Relaxed structures from a DFT study of interstitial O at the (101)[010] symmetric tilt grain boundary in θ-CuAl2

They can include metastable forms and reference structures, such as a clean host or a free molecule. Learned potentials proposed many of the starting structures, and made any amorphous part.

A bicrystal and its third vector (Al112Cu56O), relaxed in r2SCAN:
169
Lattice="9.0021 -3.8423 0 6.0014 7.6847 0 0 0.0001 26.496" pbc="T T T"
Cu 6.039 -1.507 0.003
Al 4.077 0.081 0.003
Al 10.08 0.081 0.003
Al 0.996 0.956 0.003
Al 6.996 0.962 0.003
Cu 3.037 2.334 0.003
Cu 9.04 2.334 0.003
Al 7.075 3.92 0.003
Al 13.08 3.922 0.003
Al 4 4.797 0.003
Al 10.001 4.797 0.003
Cu 6.04 6.176 0.003
Al 8.06 -1.412 1.562
Al 5.061 2.431 1.565
Al 11.064 2.433 1.562
Al 8.064 6.278 1.565
Cu 8.968 -3.808 1.955
Cu 5.967 0.037 1.955
Cu 11.966 0.038 1.955
Cu 8.967 3.879 1.954
Al 2.095 1.572 2.365
Al 8.095 1.573 2.365
Al 5.094 5.413 2.365
Al 11.094 5.417 2.364
Al 3.967 0.071 3.495
Al 9.967 0.069 3.497
Al 6.966 3.912 3.493
Al 12.968 3.912 3.49
Cu 8.999 -2.265 3.804
Cu 6.001 1.577 3.807
Cu 11.999 1.576 3.806
Cu 8.998 5.42 3.804
Al 6.961 -0.77 4.169
Al 3.962 3.071 4.164
Al 9.958 3.072 4.168
Al 6.958 6.913 4.17
Al 2.037 1.581 5.353
Al 8.041 1.579 5.365
Al 5.041 5.423 5.357
Al 11.04 5.421 5.356
Cu 3.004 -0.764 5.687
Cu 9.005 -0.763 5.691
Cu 6.005 3.079 5.69
Cu 12.003 3.078 5.686
Al 8.041 -3.1 6.027
Al 5.049 0.739 6.031
Al 11.045 0.74 6.033
Al 8.049 4.58 6.03
Al 6.969 -0.755 7.217
Al 3.972 3.089 7.215
Al 9.965 3.086 7.233
Al 6.969 6.933 7.212
Cu 3.009 0.753 7.552
Cu 9.014 0.754 7.572
Cu 6.013 4.592 7.561
Cu 12.006 4.587 7.56
Al 3.97 -1.595 7.887
Al 9.976 -1.593 7.892
Al 6.982 2.25 7.902
Al 12.978 2.251 7.887
Al 8.052 -3.081 9.081
Al 5.058 0.75 9.068
Al 11.061 0.752 9.079
Al 8.055 4.597 9.083
Cu 6.007 -1.593 9.438
Cu 3.019 2.256 9.433
Cu 6.013 6.099 9.432
Cu 9.014 2.232 9.488
Al 2.046 -0.073 9.744
Al 8.044 -0.102 9.748
Al 5.032 3.772 9.755
Al 11.05 3.761 9.764
Al 3.91 -1.586 10.869
Al 9.927 -1.586 10.892
Al 6.883 2.281 10.884
Al 12.938 2.26 10.892
Cu 6.057 -0.059 11.302
Cu 3.023 3.792 11.305
Cu 9.036 3.802 11.3
Cu 6.063 7.63 11.284
Al 3.972 1.384 11.627
Al 6.953 -2.471 11.667
Al 10.067 1.485 11.698
Al 6.96 5.24 11.665
Cu 8.993 -2.35 13.251
Al 4.965 -0.952 13.251
Al 7.748 -0.258 13.25
Al 1.933 -0.123 13.251
O 9.003 1.085 13.25
Cu 5.925 1.502 13.251
Cu 12.059 1.509 13.251
Al 2.162 2.695 13.251
Al 8.008 2.835 13.251
Al 14.078 2.868 13.251
Al 4.965 3.757 13.25
Al 10.977 3.778 13.251
Cu 8.972 5.323 13.251
Al 6.952 -2.471 14.834
Al 10.067 1.485 14.803
Al 6.96 5.239 14.837
Al 3.972 1.384 14.874
Cu 6.056 -0.059 15.199
Cu 3.022 3.792 15.196
Cu 9.036 3.802 15.201
Cu 6.062 7.63 15.217
Al 3.91 -1.586 15.632
Al 9.927 -1.586 15.61
Al 6.883 2.281 15.617
Al 12.938 2.26 15.609
Al 5.032 3.772 16.747
Al 11.05 3.761 16.737
Al 2.046 -0.073 16.757
Al 8.044 -0.102 16.753
Cu 9.014 2.232 17.014
Cu 6.007 -1.593 17.063
Cu 3.018 2.256 17.069
Cu 6.013 6.099 17.069
Al 8.051 -3.081 17.42
Al 5.058 0.75 17.433
Al 11.06 0.752 17.422
Al 8.055 4.597 17.419
Al 3.969 -1.595 18.614
Al 9.976 -1.593 18.61
Al 6.982 2.25 18.6
Al 12.977 2.251 18.614
Cu 3.009 0.753 18.949
Cu 9.014 0.754 18.929
Cu 6.013 4.592 18.94
Cu 12.006 4.587 18.942
Al 6.969 -0.755 19.284
Al 3.972 3.089 19.287
Al 9.964 3.086 19.268
Al 6.969 6.933 19.289
Al 8.041 -3.1 20.474
Al 5.049 0.739 20.47
Al 11.044 0.74 20.468
Al 8.049 4.58 20.472
Cu 3.004 -0.764 20.814
Cu 9.005 -0.763 20.81
Cu 6.005 3.079 20.811
Cu 12.003 3.078 20.816
Al 2.037 1.582 21.149
Al 8.041 1.58 21.136
Al 5.041 5.423 21.144
Al 11.04 5.421 21.146
Al 6.961 -0.77 22.332
Al 3.962 3.071 22.337
Al 9.958 3.072 22.333
Al 6.958 6.913 22.331
Cu 8.999 -2.265 22.698
Cu 6.001 1.577 22.694
Cu 11.999 1.577 22.695
Cu 8.998 5.42 22.698
Al 3.967 0.071 23.006
Al 9.967 0.069 23.004
Al 6.966 3.912 23.008
Al 12.968 3.912 23.011
Al 2.095 1.572 24.136
Al 8.095 1.573 24.136
Al 5.094 5.413 24.136
Al 11.094 5.417 24.137
Cu 8.968 -3.807 24.546
Cu 5.967 0.037 24.547
Cu 11.966 0.038 24.547
Cu 8.967 3.88 24.547
Al 8.06 -1.412 24.939
Al 5.061 2.432 24.936
Al 11.064 2.433 24.939
Al 8.065 6.278 24.936

A bicrystal and its third vector (Al28Cu14O), relaxed in r2SCAN:
43
Lattice="3.0007 3.8423 -0.0001 -3.0007 3.8423 -0.0001 -0.0001 -0.0005 26.5588" pbc="T T T"
Al 1.099 3.925 0.002
Al -1.973 4.788 0.002
Cu 0.059 6.18 0.002
Al -0.917 2.44 1.573
Cu -0.018 0.042 1.961
Al -0.894 5.42 2.37
Al 0.973 3.915 3.5
Cu 0.009 1.582 3.822
Al -2.037 3.074 4.182
Al -0.95 5.435 5.38
Cu 0.006 3.088 5.706
Al 2.045 4.592 6.046
Al -2.037 3.09 7.242
Cu 0.007 4.594 7.585
Al 0.971 2.252 7.912
Al 2.052 4.598 9.102
Cu 0 6.089 9.479
Al -0.971 3.765 9.778
Al 0.884 2.281 10.904
Cu 0.018 7.636 11.332
Al 1.036 5.296 11.666
Cu -0.026 1.531 13.281
Al 2.058 2.765 13.281
Al -1.268 3.618 13.28
O 0.013 4.899 13.281
Al 1.037 5.297 14.896
Cu 0.018 7.636 15.23
Al 0.884 2.28 15.658
Al -0.971 3.764 16.784
Cu -0.001 6.087 17.083
Al 2.051 4.597 17.46
Al 0.971 2.251 18.65
Cu 0.007 4.592 18.977
Al -2.037 3.089 19.32
Al 2.045 4.59 20.516
Cu 0.005 3.086 20.856
Al -0.95 5.433 21.182
Al -2.038 3.072 22.38
Cu 0.009 1.58 22.74
Al 0.973 3.913 23.062
Al -0.895 5.419 24.192
Cu -0.019 0.04 24.602
Al -0.917 2.438 24.989
